Relaxed structures from a DFT study of interstitial P in GaP (F-43m)

They can include metastable forms and reference structures, such as a clean host or a free molecule. Learned potentials proposed many of the starting structures, and made any amorphous part.

A periodic cell (Ga128P129, charge +1), relaxed in HSE06:
257
Lattice="-10.9302 10.9302 10.9302 10.9302 -10.9302 10.9302 10.9302 10.9302 -10.9302" pbc="T T T"
P 9.565 12.292 -9.565
P 9.56 9.561 -6.833
P 6.832 12.297 -6.832
Ga 8.194 8.193 -5.473
Ga 5.477 10.932 -5.456
Ga 16.386 5.449 -5.448
Ga 13.646 8.189 -5.448
Ga 10.904 10.927 -5.446
P 4.116 6.811 -4.092
P 9.558 6.822 -4.105
P 15.014 6.817 -4.092
P 6.836 9.557 -4.1
P 12.279 9.56 -4.092
P 4.112 12.3 -4.091
P 9.546 12.302 -4.093
Ga 10.926 2.729 -2.697
Ga 2.766 5.426 -2.731
Ga 13.646 5.449 -2.736
Ga 8.199 5.461 -2.733
Ga 5.476 8.189 -2.735
Ga 10.916 8.192 -2.733
Ga 2.745 10.93 -2.733
Ga 8.188 10.93 -2.735
Ga 5.474 13.671 -2.73
Ga 2.752 16.416 -2.741
P 12.294 1.362 -1.35
P 4.147 4.041 -1.362
P 9.559 4.097 -1.35
P 15.018 4.086 -1.375
P 1.391 6.804 -1.377
P 6.835 6.819 -1.364
P 12.283 6.821 -1.375
P 4.113 9.558 -1.374
P 9.544 9.557 -1.376
P 1.378 12.302 -1.376
P 6.837 12.302 -1.368
P 4.112 15.046 -1.372
P 1.382 17.776 -1.372
P 6.812 1.42 -1.075
Ga 0.004 -0.003 0.005
Ga 16.389 -0.002 0.005
Ga 2.725 2.726 0.011
Ga 13.665 2.739 0.013
Ga 19.13 2.704 -0.023
Ga 5.475 5.455 0.006
Ga 10.936 5.468 0.013
Ga 16.389 5.453 -0.02
Ga 2.749 8.184 -0.02
Ga 8.195 8.192 0.005
Ga 13.649 8.193 -0.02
Ga 5.479 10.927 -0.012
Ga 10.901 10.933 -0.023
Ga 2.745 13.672 -0.016
Ga 11.009 0.069 0.141
Ga 8.266 2.812 0.141
Ga 5.354 0.005 0.174
P 17.751 4.06 1.323
P 15.013 6.816 1.336
P 1.383 9.559 1.331
P 12.256 9.555 1.323
P 4.117 12.301 1.341
P 1.378 15.041 1.343
P 1.37 -1.367 1.373
P 6.818 -1.379 1.442
P 12.328 -1.375 1.431
P 17.757 -1.367 1.367
P 15.023 1.361 1.374
P 1.363 4.1 1.366
P 6.822 4.131 1.431
P 12.294 4.097 1.38
P 4.102 6.822 1.362
P 9.558 6.827 1.374
P 6.83 9.56 1.367
P 9.559 12.299 1.366
P 4.017 1.396 1.474
P 9.582 1.385 1.462
Ga 16.391 -2.733 2.732
Ga 19.126 -0.001 2.732
Ga -0.003 2.73 2.734
Ga 16.395 2.729 2.732
Ga 2.732 5.463 2.732
Ga 13.664 5.468 2.735
Ga 0.021 8.18 2.675
Ga 5.464 8.194 2.732
Ga 10.926 8.198 2.731
Ga 2.763 10.922 2.684
Ga 8.196 10.929 2.732
Ga 0.007 13.671 2.686
Ga 5.464 13.661 2.73
Ga 2.733 16.397 2.729
Ga -0.003 19.127 2.73
Ga 5.449 -2.748 2.79
Ga 10.94 -2.742 2.781
Ga 2.681 -0.01 2.797
Ga 8.19 -0.007 2.79
Ga 13.688 0.003 2.777
Ga 5.455 2.743 2.781
Ga 10.954 2.757 2.797
Ga 8.199 5.492 2.777
P -1.351 9.554 4.02
P 1.41 12.311 4.023
P -1.353 15.074 4.023
P 6.827 -4.117 4.132
P 12.311 -4.111 4.124
P 4.08 -1.369 4.132
P 9.569 -1.373 4.132
P 15.046 -1.374 4.123
P 1.332 1.373 4.136
P 6.824 1.372 4.132
P 12.312 1.366 4.132
P -1.371 4.103 4.091
P 4.085 4.115 4.124
P 9.563 4.115 4.132
P 15.028 4.098 4.098
P 1.36 6.836 4.087
P 6.823 6.849 4.123
P 12.295 6.832 4.098
P 4.091 9.563 4.091
P 9.564 9.565 4.098
P 6.827 12.293 4.098
P 4.096 15.028 4.097
P 1.364 17.759 4.097
Ga -2.707 8.076 5.259
Ga 0.073 10.913 5.33
Ga -2.751 13.737 5.33
Ga 10.939 -5.48 5.481
Ga 8.197 -2.744 5.487
Ga 13.677 -2.743 5.483
Ga 5.453 0 5.487
Ga 10.938 -0.001 5.488
Ga -2.736 2.738 5.46
Ga 2.717 2.742 5.481
Ga 8.196 2.741 5.488
Ga 13.676 2.739 5.483
Ga -0.008 5.477 5.458
Ga 5.453 5.48 5.483
Ga 10.936 5.479 5.483
Ga 16.391 5.466 5.461
Ga 2.72 8.201 5.458
Ga 8.199 8.21 5.475
Ga 13.663 8.194 5.461
Ga 5.459 10.927 5.458
Ga 8.194 13.638 5.484
Ga 2.732 13.658 5.455
Ga -0.006 16.396 5.455
P -4.272 9.392 6.404
P -1.261 12.403 6.609
P 9.57 -4.113 6.841
P 6.826 -1.371 6.84
P 12.309 -1.374 6.841
P 4.084 1.374 6.841
P 9.567 1.37 6.842
P -4.098 4.109 6.828
P 1.345 4.116 6.836
P 6.823 4.112 6.841
P 12.309 4.112 6.838
P 4.078 6.849 6.839
P 9.567 6.846 6.839
P -6.802 6.861 6.838
P -1.401 6.857 6.811
P 1.343 9.59 6.818
P 6.824 9.569 6.83
P -6.807 12.263 6.811
P 4.089 12.291 6.825
P 9.569 12.28 6.837
P -4.074 15.007 6.818
P 1.345 15.008 6.824
P 6.826 15.012 6.838
Ga -2.785 10.878 7.247
Ga 8.197 -5.48 8.197
Ga 5.455 -2.742 8.196
Ga 10.946 -2.749 8.198
Ga 2.716 0 8.197
Ga 8.196 -0.001 8.197
Ga -0.015 2.739 8.196
Ga 5.447 2.749 8.198
Ga 10.939 2.742 8.196
Ga -2.739 5.471 8.2
Ga 2.693 5.499 8.199
Ga 8.196 5.479 8.198
Ga 5.456 8.209 8.196
Ga 10.937 8.207 8.2
Ga -5.405 8.259 8.208
Ga -0.061 8.256 8.179
Ga -8.193 10.925 8.2
Ga 2.727 10.933 8.197
Ga 8.197 10.921 8.196
Ga -5.408 13.603 8.178
Ga 5.458 13.649 8.198
P -3.284 10.379 9.356
P 9.567 -6.848 9.555
P 6.827 -4.109 9.553
P 4.087 -1.369 9.553
P 9.571 -1.374 9.552
P 1.349 1.37 9.555
P 6.823 1.374 9.552
P -1.373 4.108 9.565
P 4.07 4.124 9.553
P 9.569 4.111 9.554
P 6.825 6.846 9.556
P -4.068 6.856 9.58
P 1.308 6.88 9.568
P -6.808 9.596 9.58
P 4.086 9.568 9.566
P 9.568 9.57 9.563
P -9.556 12.291 9.565
P 6.824 12.278 9.555
P -1.313 9.545 9.856
Ga 10.936 -5.478 10.911
Ga 8.199 -2.742 10.907
Ga 5.455 0.002 10.907
Ga 10.94 -0.001 10.906
Ga -2.736 2.738 10.935
Ga 2.719 2.74 10.911
Ga 8.195 2.743 10.906
Ga -5.458 5.479 10.932
Ga -0.007 5.458 10.941
Ga 5.451 5.482 10.911
Ga 10.938 5.479 10.914
Ga -8.185 8.205 10.932
Ga 2.721 8.209 10.936
Ga 8.194 8.212 10.919
Ga -2.728 8.087 11.104
P 9.565 -4.115 12.264
P 6.824 -1.372 12.263
P 4.082 1.368 12.264
P 9.568 1.371 12.262
P -4.1 4.103 12.303
P 1.367 4.096 12.296
P 6.825 4.116 12.261
P -6.824 6.839 12.305
P 4.089 6.835 12.293
P 9.568 6.851 12.271
P -1.337 6.751 12.404
Ga 8.202 -5.524 13.59
Ga 5.451 -2.745 13.61
Ga 2.673 0.005 13.59
Ga 8.196 -0.001 13.604
Ga 5.446 2.755 13.605
Ga 8.188 5.497 13.614
Ga -0.003 2.731 13.665
Ga -2.744 5.414 13.727
Ga 2.73 5.465 13.662
P 6.807 -4.186 14.916
P 4.011 -1.39 14.915
P 6.82 1.382 14.95
P 1.369 1.362 15.021
P 4.103 4.093 15.018
P 6.83 6.824 15.021
P -1.361 4.066 15.066
Ga 5.342 0.026 16.189
Ga 0.004 -0.003 16.39
Ga 2.744 2.725 16.388
Ga 5.468 5.453 16.388
P 1.375 -1.364 17.758
P 1.383 4.078 17.766
Ga 0.005 2.719 19.126

A periodic cell (Ga128P129, net moment 1 μB), relaxed in HSE06:
257
Lattice="-10.9302 10.9302 10.9302 10.9302 -10.9302 10.9302 10.9302 10.9302 -10.9302" pbc="T T T"
Ga 10.934 8.196 -8.193
Ga 8.202 10.924 -8.197
P 12.297 6.831 -6.824
P 9.566 9.561 -6.829
Ga 5.47 5.469 -5.46
Ga 10.93 5.467 -5.458
Ga 8.197 8.195 -5.468
Ga 13.661 8.197 -5.455
P 6.751 9.553 -4.178
P 6.836 4.103 -4.093
P 9.568 6.837 -4.091
P 15.026 6.826 -4.092
P 12.287 9.57 -4.098
Ga 8.055 10.981 -2.874
Ga 5.469 2.739 -2.726
Ga 10.932 2.737 -2.728
Ga 13.658 5.446 -2.736
Ga 2.734 5.468 -2.726
Ga 8.202 5.47 -2.727
Ga 5.462 8.195 -2.733
Ga 10.908 8.238 -2.715
Ga 2.732 10.924 -2.727
Ga 5.438 13.683 -2.74
Ga 2.726 16.395 -2.722
P 9.383 9.647 -1.546
P 1.371 1.366 -1.365
P 6.836 1.37 -1.361
P 12.299 1.366 -1.366
P 4.101 4.102 -1.362
P 9.571 4.107 -1.358
P 15.041 4.084 -1.372
P 1.368 6.834 -1.361
P 6.838 6.837 -1.361
P 12.313 6.829 -1.371
P 4.101 9.561 -1.363
P 6.798 12.324 -1.385
P 4.087 15.039 -1.358
P 1.363 17.764 -1.362
P 1.37 12.279 -1.345
Ga 5.468 0.003 0.003
Ga 10.932 0.004 0.002
Ga 2.736 2.733 0.002
Ga 8.202 2.737 0.003
Ga 13.668 2.731 -0.003
Ga 16.47 5.383 -0.006
Ga 0.003 5.464 0.001
Ga 5.471 5.467 0
Ga 10.941 5.476 0.011
Ga 2.737 8.196 0.005
Ga 8.214 8.238 -0.021
Ga -0.001 10.921 0.013
Ga 5.463 10.94 -0.007
Ga 2.731 13.663 0.009
Ga 0 16.395 0.004
P 11.344 9.221 0.414
P 1.369 -1.368 1.372
P 6.83 -1.364 1.371
P 17.765 -1.367 1.366
P -1.345 1.348 1.371
P 4.097 1.363 1.37
P 9.563 1.366 1.37
P 15.028 1.362 1.362
P 1.371 4.1 1.367
P 6.824 4.088 1.368
P 12.299 4.092 1.37
P 15.151 6.706 1.4
P -1.363 6.834 1.364
P 4.106 6.831 1.368
P 9.559 6.829 1.383
P 1.371 9.562 1.37
P 6.832 9.57 1.358
P -1.366 12.296 1.372
P 4.101 12.298 1.37
P 1.366 15.03 1.372
P -1.362 17.764 1.369
Ga 5.462 -2.728 2.739
Ga 10.928 -2.73 2.736
Ga 2.733 -0.002 2.737
Ga 8.196 0.001 2.737
Ga 13.646 0.001 2.716
Ga 0.008 2.733 2.732
Ga 5.462 2.726 2.736
Ga 10.927 2.731 2.738
Ga 16.403 2.717 2.728
Ga 8.194 5.446 2.729
Ga -2.723 5.465 2.727
Ga 2.739 5.465 2.733
Ga 0.001 8.204 2.73
Ga 5.475 8.197 2.731
Ga -2.731 10.934 2.74
Ga 2.737 10.929 2.733
Ga 8.21 10.924 2.708
Ga 0.001 13.663 2.737
Ga 5.467 13.661 2.738
Ga -2.727 16.399 2.734
Ga 2.732 16.396 2.739
Ga 13.681 5.423 2.751
Ga 10.933 8.032 2.905
P 6.829 -4.094 4.105
P 12.294 -4.097 4.101
P 4.095 -1.367 4.108
P 9.561 -1.367 4.104
P 14.998 -1.373 4.069
P 1.369 1.368 4.102
P 6.825 1.36 4.107
P 12.291 1.362 4.099
P 17.76 1.359 4.092
P -1.358 4.109 4.087
P 4.103 4.098 4.102
P 9.557 4.084 4.112
P 15.044 4.07 4.115
P -4.081 6.824 4.111
P 1.374 6.845 4.087
P 6.838 6.826 4.097
P -1.363 9.567 4.101
P 4.107 9.564 4.096
P 9.589 9.566 4.093
P -4.093 12.302 4.108
P 1.369 12.293 4.097
P 6.846 12.289 4.093
P -1.363 15.032 4.102
P 4.101 15.028 4.104
P 12.329 6.706 4.221
Ga 16.346 0.002 5.416
Ga -2.741 2.753 5.439
Ga 0.002 5.489 5.443
Ga 5.466 -5.464 5.47
Ga 10.931 -5.461 5.469
Ga 8.195 -2.732 5.472
Ga 13.659 -2.732 5.467
Ga -0.008 0.01 5.464
Ga 5.459 -0.003 5.476
Ga 10.928 -0.002 5.47
Ga 2.737 2.731 5.468
Ga 8.192 2.721 5.473
Ga 13.658 2.717 5.473
Ga 10.924 5.383 5.54
Ga -5.463 5.464 5.468
Ga 5.47 5.466 5.467
Ga -2.721 8.2 5.472
Ga 2.738 8.203 5.463
Ga 8.207 8.193 5.46
Ga -5.41 10.933 5.521
Ga 0.003 10.934 5.468
Ga 5.475 10.927 5.46
Ga -2.727 13.669 5.47
Ga 2.735 13.656 5.462
P 12.297 -6.823 6.84
P 9.566 -4.097 6.834
P 15.025 -4.1 6.833
P 6.825 -1.371 6.843
P 12.295 -1.367 6.835
P -1.386 1.394 6.799
P 4.092 1.359 6.847
P 9.56 1.358 6.842
P 15.021 1.359 6.831
P -4.101 4.103 6.83
P 1.373 4.136 6.795
P 6.83 4.095 6.837
P -6.82 6.824 6.85
P -1.358 6.837 6.831
P 4.104 6.836 6.83
P 9.565 6.821 6.838
P 1.371 9.566 6.831
P 6.842 9.56 6.826
P -6.823 12.302 6.838
P -1.362 12.3 6.837
P 4.106 12.29 6.826
P 1.368 15.018 6.824
P 12.302 4.049 6.882
P -4.064 9.559 6.867
Ga -0.019 2.799 8.135
Ga 10.936 -8.199 8.199
Ga 8.204 -5.469 8.195
Ga 5.459 -2.738 8.208
Ga 10.931 -2.732 8.203
Ga 2.707 -0.006 8.211
Ga 8.194 -0.006 8.206
Ga 5.463 2.73 8.202
Ga 10.926 2.701 8.231
Ga -2.741 5.482 8.19
Ga 2.735 5.473 8.194
Ga 8.195 5.462 8.205
Ga -5.459 8.2 8.21
Ga 0.005 8.203 8.198
Ga 5.471 8.199 8.195
Ga 10.93 8.194 8.198
Ga -8.191 10.934 8.2
Ga -2.713 10.935 8.218
Ga 2.737 10.931 8.197
Ga 8.205 10.925 8.195
Ga 5.473 13.652 8.193
P 1.362 1.468 9.49
P 9.571 -6.835 9.564
P 6.837 -4.109 9.565
P 4.092 -1.365 9.589
P 9.563 -1.368 9.57
P 6.83 1.365 9.571
P -1.378 4.121 9.553
P 4.102 4.107 9.562
P 9.563 4.095 9.571
P -4.1 6.837 9.573
P 1.369 6.835 9.562
P 6.834 6.833 9.567
P -6.83 9.567 9.568
P -1.357 9.563 9.574
P 4.103 9.564 9.562
P 9.569 9.562 9.564
P 6.841 12.288 9.561
Ga -0.271 0.307 10.661
Ga 8.23 -8.229 10.927
Ga 2.904 -2.899 10.934
Ga 8.197 -2.736 10.931
Ga 5.472 -0.001 10.944
Ga 8.198 2.731 10.936
Ga -2.797 2.8 10.912
Ga 2.724 2.762 10.931
Ga -5.488 5.489 10.933
Ga -0.007 5.478 10.924
Ga 5.468 5.469 10.931
Ga -8.201 8.204 10.932
Ga -2.733 8.203 10.936
Ga 2.735 8.2 10.929
Ga 8.202 8.198 10.932
Ga -10.918 10.921 10.93
Ga 5.469 10.928 10.928
P 6.881 -6.882 12.303
P 6.836 -1.369 12.305
P 4.112 1.397 12.29
P -1.442 1.469 12.294
P -4.136 4.136 12.304
P 1.365 4.121 12.296
P 6.84 4.107 12.298
P -6.844 6.845 12.305
P -1.369 6.835 12.301
P 4.101 6.833 12.295
P 1.359 9.561 12.29
P 1.899 -1.78 12.83
Ga 5.488 -2.74 13.682
Ga 0 2.762 13.655
Ga 5.479 2.75 13.669
Ga -2.738 5.473 13.666
Ga 2.737 5.476 13.668
Ga 5.466 8.198 13.66
Ga 2.859 0.1 13.79
P 1.358 1.397 15.043
P -1.369 4.107 15.033
P 4.102 4.106 15.033
P 6.832 6.83 15.026
P 4.174 -1.363 15.105
Ga 2.751 -2.74 16.419
Ga 0.013 -0.001 16.403
Ga -2.729 2.73 16.394
Ga 2.738 2.75 16.41
P 1.374 -1.369 17.767
P -1.36 1.365 17.761
P -4.095 4.095 17.761

A periodic cell (Ga128P129, charge -1), relaxed in r2SCAN:
257
Lattice="-10.9039 10.9039 10.9039 10.9039 -10.9039 10.9039 10.9039 10.9039 -10.9039" pbc="T T T"
P 9.52 9.551 -6.865
P 12.285 6.833 -6.832
Ga 10.908 5.48 -5.477
Ga 8.172 8.19 -5.484
Ga 10.894 10.882 -5.487
Ga 8.179 13.599 -5.481
P 6.866 4.132 -4.11
P 12.248 4.113 -4.101
P 4.097 6.818 -4.093
P 9.546 6.843 -4.111
P 6.807 9.545 -4.103
P 12.266 9.535 -4.11
P 9.545 12.247 -4.11
Ga 10.9 2.745 -2.73
Ga 5.537 2.774 -2.736
Ga 2.749 5.446 -2.727
Ga 8.205 5.487 -2.734
Ga 13.611 5.467 -2.73
Ga 5.456 8.184 -2.73
Ga 10.905 8.187 -2.736
Ga 2.713 10.912 -2.711
Ga 8.187 10.888 -2.737
Ga 5.491 13.601 -2.73
Ga 2.831 16.326 -2.716
P 6.856 1.379 -1.362
P 12.245 1.377 -1.358
P 4.165 4.126 -1.373
P 9.548 4.113 -1.36
P 14.95 4.104 -1.364
P 6.838 6.842 -1.364
P 12.259 6.832 -1.362
P 4.086 9.541 -1.363
P 9.549 9.541 -1.363
P 6.838 12.241 -1.362
P 1.362 12.288 -1.356
P 4.164 14.957 -1.353
P 1.579 17.648 -1.288
Ga 18.905 2.751 -0.057
Ga 10.894 0.019 0.019
Ga 8.197 2.747 0.013
Ga 13.603 2.739 0.014
Ga 2.831 2.757 -0.01
Ga 5.491 5.482 0.004
Ga 10.901 5.475 0.012
Ga 16.3 5.476 -0.002
Ga 2.713 8.171 -0.015
Ga 8.187 8.195 0.011
Ga 5.456 10.898 0.004
Ga 10.905 10.896 0.01
Ga 2.748 13.637 0.001
Ga 8.205 13.596 0.008
Ga 0.032 16.395 -0.03
P 20.146 1.264 1.263
P 1.363 4.039 1.318
P 4.061 6.8 1.343
P 1.355 9.54 1.346
P 1.381 15.01 1.346
P 6.856 -1.361 1.378
P 12.245 -1.358 1.376
P 4.152 1.368 1.368
P 9.551 1.403 1.402
P 14.96 1.366 1.365
P 6.841 4.111 1.379
P 12.251 4.113 1.387
P 17.643 4.119 1.36
P 9.545 6.836 1.384
P 14.965 6.835 1.378
P 6.807 9.538 1.377
P 9.546 12.24 1.385
P 4.096 12.264 1.367
Ga -0.008 2.571 2.571
Ga 10.9 -2.73 2.744
Ga 8.197 0.013 2.746
Ga 13.603 0.014 2.739
Ga 5.484 2.735 2.735
Ga 16.31 2.73 2.73
Ga 2.701 5.419 2.705
Ga -0.003 8.166 2.704
Ga 5.396 8.181 2.703
Ga 2.707 10.908 2.711
Ga 5.464 13.619 2.741
Ga 0.005 13.655 2.698
Ga 2.751 16.354 2.729
Ga 0.032 19.112 2.688
Ga 5.537 -2.736 2.773
Ga 18.905 -0.057 2.751
Ga 2.831 -0.01 2.757
Ga 10.889 2.792 2.792
Ga 8.179 5.484 2.755
Ga 13.605 5.473 2.759
Ga 10.894 8.201 2.761
Ga 8.172 10.893 2.758
P 1.363 1.319 4.039
P -1.359 3.985 3.985
P -4.038 12.289 4.047
P -1.356 15.037 4.045
P 6.866 -4.11 4.131
P 12.248 -4.101 4.112
P 4.165 -1.372 4.126
P 9.548 -1.36 4.112
P 14.95 -1.363 4.103
P 6.841 1.38 4.111
P 12.251 1.388 4.113
P 17.643 1.361 4.118
P 4.072 4.074 4.073
P 14.976 4.105 4.105
P -4.063 6.799 4.067
P 1.347 6.791 4.065
P 6.739 6.818 4.059
P 12.267 6.86 4.139
P -1.356 9.539 4.066
P 4.046 9.542 4.075
P 9.519 9.532 4.139
P 1.344 12.28 4.066
P 6.801 12.251 4.116
P 4.093 14.984 4.098
P 9.545 4.194 4.193
Ga 2.749 -2.727 5.446
Ga 2.701 2.705 5.419
Ga -5.42 5.444 5.443
Ga -0.015 5.387 5.386
Ga 5.406 5.449 5.448
Ga -2.707 8.166 5.432
Ga 2.699 8.165 5.439
Ga 8.001 8.235 5.427
Ga -5.367 10.915 5.405
Ga -0.004 10.909 5.434
Ga 2.692 13.643 5.439
Ga -2.695 13.662 5.42
Ga 10.908 -5.477 5.48
Ga 8.205 -2.733 5.486
Ga 13.611 -2.729 5.466
Ga 5.491 0.005 5.482
Ga 10.901 0.013 5.474
Ga 16.3 -0.002 5.475
Ga 8.179 2.756 5.484
Ga 13.605 2.759 5.473
Ga 5.383 10.913 5.457
Ga 8.183 13.576 5.506
Ga 5.464 16.341 5.463
Ga 10.896 5.608 5.607
P -6.656 12.344 6.739
P 12.285 -6.831 6.832
P 4.097 -4.093 6.818
P 9.546 -4.111 6.842
P 6.838 -1.364 6.841
P 12.259 -1.361 6.832
P 4.061 1.343 6.8
P 9.545 1.384 6.835
P 14.965 1.378 6.835
P -4.063 4.068 6.799
P 1.347 4.065 6.791
P 6.739 4.06 6.818
P -6.752 6.811 6.81
P -1.353 6.776 6.775
P 4.056 6.813 6.813
P -4.047 9.54 6.8
P 1.341 9.537 6.801
P 6.727 9.613 6.839
P -1.354 12.285 6.797
P 4.019 12.282 6.801
P 6.801 14.966 6.831
P 12.267 4.139 6.859
P 9.243 6.915 6.914
P 9.577 12.216 6.866
Ga -7.974 10.998 8.084
Ga 8.172 -5.484 8.19
Ga 5.456 -2.729 8.184
Ga 10.905 -2.736 8.186
Ga 2.713 -0.015 8.17
Ga 8.187 0.012 8.194
Ga -0.003 2.704 8.166
Ga 5.397 2.703 8.18
Ga 10.894 2.762 8.2
Ga -2.707 5.432 8.165
Ga 2.699 5.44 8.164
Ga 8.001 5.428 8.235
Ga -5.4 8.181 8.181
Ga -0.009 8.16 8.159
Ga 5.415 8.182 8.181
Ga -2.702 10.914 8.169
Ga 2.692 10.904 8.178
Ga 5.383 13.625 8.17
Ga 8.321 10.794 8.288
P 9.409 8.467 8.467
Ga 11.644 8.697 8.697
P 6.807 -4.102 9.545
P 12.265 -4.109 9.534
P 4.086 -1.363 9.541
P 9.549 -1.363 9.541
P 1.355 1.347 9.54
P 6.807 1.377 9.537
P -1.356 4.066 9.538
P 4.046 4.075 9.542
P 9.519 4.14 9.532
P -4.047 6.8 9.54
P 1.341 6.802 9.536
P -6.75 9.541 9.541
P -1.353 9.541 9.541
P 4.039 9.541 9.541
P 6.727 12.243 9.469
P -9.325 12.338 9.465
P 9.52 -6.865 9.55
P 6.727 6.84 9.613
Ga -10.163 10.385 10.385
P 9.41 10.615 10.614
Ga 8.321 8.289 10.794
Ga 10.894 -5.487 10.882
Ga 2.713 -2.71 10.912
Ga 8.187 -2.737 10.887
Ga 5.456 0.004 10.898
Ga 10.905 0.011 10.895
Ga 2.707 2.712 10.908
Ga 8.172 2.759 10.892
Ga -5.367 5.405 10.914
Ga -0.004 5.434 10.908
Ga 5.383 5.458 10.912
Ga -2.701 8.169 10.913
Ga 2.692 8.179 10.904
Ga -5.4 10.901 10.901
Ga 5.415 10.901 10.901
Ga -7.974 8.084 10.998
P 9.545 -4.109 12.247
P 6.838 -1.362 12.24
P 9.546 1.386 12.239
P 9.577 6.866 12.216
P 6.727 9.47 12.242
P 1.362 -1.356 12.288
P 4.096 1.368 12.264
P -4.038 4.047 12.288
P 1.344 4.066 12.279
P 6.801 4.117 12.251
P -6.656 6.739 12.343
P -1.354 6.797 12.285
P 4.019 6.801 12.281
P -9.325 9.466 12.338
Ga 8.179 -5.481 13.598
Ga 5.491 -2.73 13.6
Ga 2.749 0.002 13.636
Ga 8.205 0.008 13.595
Ga 5.464 2.741 13.619
Ga 2.692 5.439 13.643
Ga 8.183 5.507 13.575
Ga 5.383 8.17 13.624
Ga 0.005 2.699 13.655
Ga -2.695 5.42 13.662
P 4.164 -1.353 14.956
P 1.381 1.346 15.01
P -1.356 4.046 15.037
P 4.093 4.098 14.984
P 6.801 6.832 14.965
Ga 2.831 -2.715 16.325
Ga 5.464 5.464 16.341
Ga 0.032 -0.029 16.394
Ga 2.751 2.729 16.353
P 1.579 -1.287 17.648
Ga 0.032 2.688 19.111
